Relaxed point defects in MgHgSi2P4 (I-4)

Each is one defect in a periodic cell, named by the atoms that it adds and removes. Nearby atoms may have rearranged, and its site needn't be the most stable one. Unless it was free, the lattice is the bulk crystal's, which may come from another functional.

One interstitial N atom (Hg6Mg6NP24Si12, charge +3), loosely relaxed in r2SCAN:
49
Lattice="2.8372 -8.5116 -5.2141 2.8372 8.5116 -5.2141 8.5116 -2.8372 5.2141" pbc="T T T"
Mg 5.691 -0.014 -10.39
Hg 5.681 2.76 -7.87
Si 8.501 -0.051 -7.824
Hg 5.471 -2.825 -7.731
P 7.082 -4.414 -6.536
P 9.886 -1.198 -6.451
P 7.092 1.12 -6.5
P 4.17 4.414 -6.547
P 4.151 -1.155 -6.404
Si 5.708 -5.658 -5.24
Mg 2.828 -2.871 -5.156
Si 5.653 -0.029 -5.197
Si 11.374 -0.042 -5.178
Mg 8.442 -2.815 -5.126
Si 5.329 5.506 -5.041
P 6.819 -7.17 -3.981
P 4.544 1.496 -3.963
N 6.195 4.284 -3.997
P 4.511 -4.282 -3.91
P 10.157 -4.216 -3.926
P 12.512 -1.501 -3.918
P 10.23 1.363 -3.868
P 6.751 -1.425 -3.813
P 4.389 7.068 -3.833
Hg 2.66 0.341 -2.834
Si 5.641 3.048 -2.76
Hg 8.588 -5.811 -2.713
Si 5.697 -2.961 -2.568
Si 11.323 -2.839 -2.564
Hg 8.447 0.038 -2.58
Si 11.333 2.84 -2.582
P 7.241 -4.043 -1.362
P 7.038 1.853 -1.434
P 9.914 -1.642 -1.298
P 9.945 -7.353 -1.245
P 1.344 1.714 -1.228
P 9.98 3.999 -1.243
P 4.496 -2.282 -0.682
Mg 6.077 -6.007 -0.345
Mg 5.685 0.08 -0.137
Si 8.565 -2.822 0.011
Mg 11.274 -0.002 -0.012
Si 8.466 2.887 -0.021
P 4.955 -3.866 0.794
P 7.37 -1.315 1.208
P 9.632 1.429 1.248
P 9.699 -4.274 1.338
Si 8.504 0.05 2.617
Hg 5.961 -2.612 2.889

One interstitial N atom (Hg6Mg6NP24Si12, charge -2, atomic moments summing to 0.6 μB), loosely relaxed in r2SCAN:
49
Lattice="2.8372 -8.5116 -5.2141 2.8372 8.5116 -5.2141 8.5116 -2.8372 5.2141" pbc="T T T"
Hg 5.856 -2.807 -7.788
P 4.285 -1.177 -6.497
P 9.947 -1.15 -6.5
P 7.134 1.199 -6.46
P 4.306 4.583 -6.52
P 7.168 -4.538 -6.442
Mg 2.932 2.848 -5.304
Si 5.613 -5.676 -5.234
Mg 2.881 -2.805 -5.169
Mg 8.57 -2.848 -5.217
Si 5.689 0.013 -5.206
Mg 8.502 2.859 -5.122
P 6.853 -1.468 -3.964
P 4.49 1.43 -3.956
P 6.796 -7.047 -3.909
P 4.536 -4.193 -3.903
P 10.164 -4.232 -3.866
P 12.527 -1.436 -3.917
P 10.219 1.462 -3.898
P 6.808 4.317 -3.944
P 4.525 7.199 -3.948
Hg 8.555 -0.066 -2.672
Si 5.662 2.862 -2.676
Si 5.696 -8.469 -2.589
Hg 2.858 -5.654 -2.636
Si 11.375 -2.855 -2.595
Si 5.669 -2.771 -2.553
Hg 8.437 -5.647 -2.47
Hg 2.726 0.144 -2.477
Si 11.338 2.913 -2.541
Hg 8.585 5.561 -2.504
P 7.109 1.68 -1.531
P 9.977 -1.68 -1.277
P 1.256 1.839 -1.316
P 9.951 -7.273 -1.176
P 7.028 -3.962 -1.212
P 4.327 -1.506 -1.243
P 9.907 3.906 -1.15
Si 8.53 -8.479 0.028
Si 8.552 -2.862 0.025
Si 2.88 -2.726 -0.025
Mg 5.826 0.193 0.117
Si 8.242 2.464 0.304
N 7.252 1.259 1.193
P 9.722 -4.275 1.31
P 7.362 -1.519 1.282
P 9.968 1.432 1.302
Si 8.294 0.305 2.292
Mg 8.503 -2.807 5.11

One interstitial N atom (Hg6Mg6NP24Si12, atomic moments summing to 0.5 μB), loosely relaxed in r2SCAN:
49
Lattice="2.8372 -8.5116 -5.2141 2.8372 8.5116 -5.2141 8.5116 -2.8372 5.2141" pbc="T T T"
Mg 5.736 -0.04 -10.319
Hg 5.708 -2.826 -7.837
P 7.105 1.166 -6.571
P 4.175 4.55 -6.624
P 9.904 -1.166 -6.499
P 4.253 -1.15 -6.511
P 7.078 -4.52 -6.421
Si 5.625 -5.665 -5.176
Mg 8.526 -2.849 -5.212
Si 5.688 0.045 -5.244
Mg 2.873 2.914 -5.221
N 6.768 4.467 -4.92
P 10.079 1.544 -4.084
P 6.875 -1.382 -3.994
P 12.481 -1.433 -3.967
P 4.554 1.522 -3.963
P 4.62 6.993 -3.975
P 6.814 -7.103 -3.921
P 4.493 -4.199 -3.92
P 10.192 -4.234 -3.919
P 7.183 3.907 -3.439
Si 5.688 -2.739 -2.67
Hg 2.77 0.14 -2.749
Hg 8.538 0.073 -2.669
Si 5.675 -8.544 -2.642
Hg 2.785 -5.664 -2.649
Hg 8.495 -5.664 -2.626
Si 11.346 -2.811 -2.594
Si 5.642 2.716 -2.373
Hg 8.72 5.735 -2.335
P 4.255 -1.507 -1.467
P 7.099 -3.902 -1.366
P 9.938 -7.312 -1.276
P 9.976 -1.589 -1.293
P 1.367 1.653 -1.242
P 10.03 3.944 -1.169
P 7.086 1.544 -1.121
Si 2.904 -2.812 -0.28
Mg 5.523 -5.459 -0.232
Si 8.482 -8.468 -0.007
Mg 11.347 -5.641 -0.005
Si 8.516 -2.772 -0.048
Mg 5.614 -0.075 0.086
Si 8.519 2.805 0.065
P 9.644 -4.228 1.224
P 7.348 -1.408 1.312
P 9.694 1.383 1.341
Si 8.448 -5.646 2.507
Si 8.497 0.001 2.653

One interstitial N atom (Hg6Mg6NP24Si12, charge +2, atomic moments summing to 0.5 μB), loosely relaxed in r2SCAN:
49
Lattice="2.8372 -8.5116 -5.2141 2.8372 8.5116 -5.2141 8.5116 -2.8372 5.2141" pbc="T T T"
Si 8.504 -0.049 -7.816
Hg 5.679 2.761 -7.833
Hg 5.496 -2.802 -7.731
P 7.059 -4.419 -6.506
P 9.898 -1.215 -6.468
P 7.103 1.113 -6.476
P 4.171 4.425 -6.544
P 4.151 -1.147 -6.403
Mg 2.842 -8.502 -5.2
Si 5.698 -5.663 -5.216
Mg 2.842 -2.885 -5.164
Si 5.645 -0.02 -5.177
Si 11.376 -0.046 -5.194
Mg 8.438 -2.808 -5.121
Si 5.32 5.514 -5.013
P 6.829 -7.179 -3.983
P 4.508 -4.292 -3.887
P 10.172 -4.212 -3.949
P 12.523 -1.487 -3.919
P 10.223 1.371 -3.901
P 4.516 1.494 -3.945
N 6.104 4.301 -3.939
P 6.74 -1.43 -3.806
P 4.373 7.107 -3.844
Hg 2.644 0.304 -2.833
Hg 8.618 -5.82 -2.746
Si 5.596 3.057 -2.739
Si 11.329 -2.836 -2.581
Hg 8.452 0.044 -2.594
Si 11.333 2.83 -2.598
Si 5.715 -2.985 -2.54
P 7.292 -4.054 -1.388
P 7.029 1.852 -1.437
P 9.956 -7.36 -1.257
P 9.936 -1.628 -1.307
P 9.998 4.001 -1.252
P 1.353 1.721 -1.238
P 4.513 -2.316 -0.649
Mg 6.03 -5.923 -0.313
Mg 5.697 0.047 -0.13
Si 8.575 -2.825 -0.014
Mg 11.278 0.01 -0.011
Si 8.475 2.892 -0.039
P 4.901 -3.93 0.823
P 7.404 -1.315 1.204
P 9.704 -4.29 1.315
P 9.645 1.453 1.251
Si 8.521 0.056 2.598
Hg 5.964 -2.635 2.825
